Relaxed surfaces of ZrNb2N2 (P63/mmc)

Miller indices refer to the conventional cell with roughly a = 3.1 Å, c = 15.3 Å. A slab's termination, or an adsorbate's site, needn't be the most stable one. Unless it was free, the lattice is the bulk crystal's, which may come from another functional.

A (10-10) slab (16 N, 16 Nb and 8 Zr atoms), relaxed in PBEsol:
40
Lattice="3.1015 0 0 0 15.2774 0 0 0 27.5346" pbc="T T F"
Zr 0 11.458 7.654
N 1.551 10.01 8.318
N 1.551 12.906 8.318
Nb 0 8.973 9.346
Nb 0 13.944 9.346
Zr 1.551 11.458 10.227
Nb 1.551 1.062 10.419
Nb 1.551 6.576 10.419
N 0 2.345 10.942
N 0 5.294 10.942
N 0 10.051 11.112
N 0 12.866 11.112
Zr 1.551 3.819 11.726
Nb 1.551 8.831 12.016
Nb 1.551 14.085 12.016
Nb 0 1.216 12.938
Nb 0 6.423 12.938
Zr 0 11.458 12.955
N 1.551 2.446 13.702
N 1.551 5.193 13.702
N 1.551 10.085 13.833
N 1.551 12.831 13.833
Zr 0 3.819 14.58
Nb 0 8.855 14.597
Nb 0 14.061 14.597
Nb 1.551 1.192 15.519
Nb 1.551 6.447 15.519
Zr 1.551 11.458 15.809
N 0 2.412 16.423
N 0 5.227 16.423
N 0 9.984 16.592
N 0 12.932 16.592
Nb 1.551 8.701 17.116
Nb 1.551 14.215 17.116
Zr 1.551 3.819 17.307
Nb 0 1.334 18.189
Nb 0 6.305 18.189
N 1.551 2.371 19.216
N 1.551 5.268 19.216
Zr 0 3.819 19.88

A (10-11) slab (16 N, 16 Nb and 8 Zr atoms), relaxed in PBEsol:
40
Lattice="3.1015 0 0 1.5508 15.5117 0 0 0 26.0226" pbc="T T F"
Zr 3.102 10.876 7.598
N 1.551 9.351 8.022
N 1.551 12.147 8.517
Nb 1.551 0.279 8.759
Nb 3.102 8.173 8.894
N 3.102 1.422 9.415
Nb 1.551 5.66 9.528
Nb 3.102 13.174 9.586
N 3.102 4.313 9.855
Zr 1.551 10.496 10.15
Zr 1.551 2.745 10.409
N 3.102 8.959 10.802
Nb 1.551 15.413 11.139
N 3.102 11.749 11.223
Nb 1.551 7.607 11.496
Nb 3.102 5.071 11.992
N 1.551 0.995 12.128
Nb 1.551 12.798 12.286
N 1.551 3.721 12.538
Zr 3.102 10.039 12.838
Zr 3.102 2.217 13.185
N 1.551 8.535 13.485
Nb 3.102 14.969 13.736
N 1.551 11.261 13.894
Nb 3.102 7.185 14.03
Nb 1.551 4.649 14.526
N 3.102 0.507 14.799
Nb 3.102 12.354 14.883
N 3.102 3.297 15.22
Zr 1.551 9.511 15.614
Zr 1.551 1.76 15.873
N 3.102 7.943 16.168
Nb 1.551 14.594 16.436
Nb 1.551 6.596 16.495
N 3.102 10.834 16.607
Nb 3.102 4.083 17.129
Nb 1.551 11.977 17.264
N 1.551 0.11 17.506
N 1.551 2.905 18
Zr 3.102 1.38 18.425

A (20-21) slab (32 N, 32 Nb and 16 Zr atoms), relaxed in PBEsol with the first 36 atoms held:
80
Lattice="3.1015 0 0 1.5508 30.6727 0 0 0 28.1554" pbc="T T F"
Nb 1.551 8.265 11.731
N 3.102 19.954 11.86
Nb 3.102 0.577 11.954
Nb 1.551 13.466 12.188
N 3.102 24.761 12.282
Nb 3.102 5.778 12.411
N 3.102 27.563 12.529
Zr 1.551 18.475 12.628
Zr 3.102 10.787 12.851
N 1.551 1.698 12.951
Nb 1.551 23.483 13.069
N 1.551 4.5 13.197
Nb 3.102 15.796 13.292
Nb 1.551 28.684 13.526
N 1.551 9.307 13.62
Nb 3.102 20.997 13.749
N 1.551 12.109 13.866
Zr 3.102 3.021 13.966
Zr 3.102 26.006 14.189
N 1.551 16.917 14.289
Nb 3.102 8.03 14.407
N 1.551 19.719 14.535
Nb 1.551 0.342 14.629
Nb 3.102 13.23 14.864
N 1.551 24.526 14.958
Nb 1.551 5.543 15.087
N 1.551 27.328 15.204
Zr 3.102 18.239 15.304
Zr 1.551 10.552 15.527
N 3.102 1.463 15.627
Nb 3.102 23.248 15.744
N 3.102 4.265 15.873
Nb 1.551 15.561 15.967
Nb 3.102 28.449 16.202
N 3.102 9.072 16.296
Nb 1.551 20.761 16.425
Zr 3.102 11.28 7.611
N 1.551 9.771 8.136
N 1.551 12.666 8.404
Zr 3.102 26.404 8.953
Nb 3.102 8.638 9.07
Nb 3.102 13.616 9.521
N 1.551 24.91 9.493
Nb 1.551 0.748 9.629
N 1.551 27.751 9.768
Nb 1.551 6.163 9.918
N 3.102 1.971 10.182
Zr 1.551 11.041 10.16
N 3.102 4.852 10.385
Nb 3.102 23.787 10.445
Nb 1.551 15.924 10.81
Nb 3.102 28.843 10.766
N 3.102 9.548 10.922
Zr 1.551 3.341 11.105
N 3.102 12.364 11.171
Nb 1.551 21.282 11.307
N 3.102 17.106 11.523
Zr 1.551 26.23 11.515
Zr 1.551 2.796 16.64
N 3.102 11.921 16.632
Nb 1.551 7.744 16.848
N 3.102 16.662 16.985
Zr 1.551 25.686 17.05
N 3.102 19.479 17.233
Nb 1.551 13.102 17.346
Nb 3.102 0.183 17.389
Nb 3.102 5.239 17.71
N 3.102 24.174 17.771
Zr 1.551 17.985 17.996
N 3.102 27.055 17.974
Nb 1.551 22.864 18.238
N 1.551 1.276 18.388
Nb 1.551 28.278 18.526
Nb 3.102 15.41 18.635
N 1.551 4.116 18.663
Nb 3.102 20.388 19.085
Zr 3.102 2.622 19.202
N 1.551 16.361 19.752
N 1.551 19.255 20.019
Zr 3.102 17.746 20.544

A (10-12) slab (20 N, 20 Nb and 10 Zr atoms), relaxed in PBEsol with the first 20 atoms held:
50
Lattice="3.1015 0 0 0 16.1944 0 0 0 28.0476" pbc="T T F"
N 0 7.701 11.635
N 1.551 15.798 11.635
Nb 0 3.69 12.123
Nb 1.551 6.268 12.08
N 1.551 2.257 12.568
N 0 10.354 12.568
Zr 0 0.633 12.946
Nb 1.551 14.068 12.925
Zr 0 8.433 13.791
Nb 1.551 11.193 13.812
N 1.551 6.81 14.169
N 0 14.907 14.169
Nb 0 5.377 14.614
Nb 1.551 2.799 14.657
N 0 1.366 15.102
N 1.551 9.463 15.102
Nb 0 13.177 15.459
Zr 1.551 15.937 15.48
Zr 1.551 7.542 16.324
Nb 0 10.302 16.346
N 0 12.001 7.647
Nb 1.551 15.67 8.221
Nb 1.551 12.85 8.533
Zr 0 10.206 8.775
N 1.551 8.603 8.968
N 0 0.494 9.073
Nb 0 7.264 9.613
Nb 1.551 4.66 9.796
N 0 3.274 9.929
N 1.551 11.265 10.006
Zr 1.551 1.636 10.275
Nb 0 14.881 10.464
Nb 0 12.094 11.249
Zr 1.551 9.333 11.275
N 0 5.932 16.711
N 1.551 13.95 16.754
Nb 1.551 4.516 17.095
Nb 0 1.943 17.162
N 1.551 0.484 17.64
N 0 8.529 17.671
Zr 0 15.032 18.014
Nb 1.551 12.274 18.095
Nb 1.551 9.369 18.721
Zr 0 6.509 18.852
N 0 13.11 19.318
Nb 0 3.562 19.442
N 1.551 4.981 19.357
Nb 1.551 0.926 19.643
N 0 15.798 20.288
Zr 1.551 14.215 20.441
